Relaxed crystal structures

V2In (I4/mmm), relaxed in r2SCAN+rVV10:
{"group": "I4/mmm", "cell": {"a": 3.218, "c": 9.308}, "sites": [["V", "4e", 0, 0, 0.3117], ["In", "2a", 0, 0, 0]]}

Sc3Co2In4 (P-6), relaxed in r2SCAN+rVV10:
{"group": "P-6", "cell": {"a": 7.662, "c": 3.343}, "sites": [["Sc", "3j", 0.0436, 0.416, 0], ["Co", "1a", 0, 0, 0], ["Co", "1d", "1/3", "2/3", 0.5], ["In", "1f", "2/3", "1/3", 0.5], ["In", "3k", 0.2626, 0.262, 0.5]]}

Sc3Co2In4 (P-6), relaxed in PBEsol:
{"group": "P-6", "cell": {"a": 7.624, "c": 3.314}, "sites": [["Sc", "3j", 0.0474, 0.4195, 0], ["Co", "1a", 0, 0, 0], ["Co", "1d", "1/3", "2/3", 0.5], ["In", "1f", "2/3", "1/3", 0.5], ["In", "3k", 0.2636, 0.2618, 0.5]]}

Er3Pd2CuIn3 (P-62m), relaxed in r2SCAN+rVV10:
{"group": "P-62m", "cell": {"a": 7.648, "c": 3.634}, "sites": [["Er", "3f", 0.4086, 0, 0], ["Pd", "2d", "1/3", "2/3", 0.5], ["Cu", "1a", 0, 0, 0], ["In", "3g", 0.7439, 0, 0.5]]}

Ho3Rh2In4 (P-6), relaxed in r2SCAN+rVV10:
{"group": "P-6", "cell": {"a": 7.781, "c": 3.728}, "sites": [["Ho", "3j", 0.0339, 0.4149, 0], ["Rh", "1a", 0, 0, 0], ["Rh", "1d", "1/3", "2/3", 0.5], ["In", "1f", "2/3", "1/3", 0.5], ["In", "3k", -0.0001, 0.7428, 0.5]]}

In3SbTe2 (I4/mmm), relaxed in r2SCAN+rVV10:
{"group": "I4/mmm", "cell": {"a": 4.33, "c": 18.44}, "sites": [["In", "2a", 0, 0, 0], ["In", "4e", 0, 0, 0.3382], ["Sb", "2b", 0, 0, 0.5], ["Te", "4e", 0, 0, 0.1707]]}

In3AsSe2 (I4/mmm), relaxed in r2SCAN+rVV10:
{"group": "I4/mmm", "cell": {"a": 4.066, "c": 17.279}, "sites": [["In", "2a", 0, 0, 0], ["In", "4e", 0, 0, 0.3383], ["As", "2b", 0, 0, 0.5], ["Se", "4e", 0, 0, 0.1712]]}
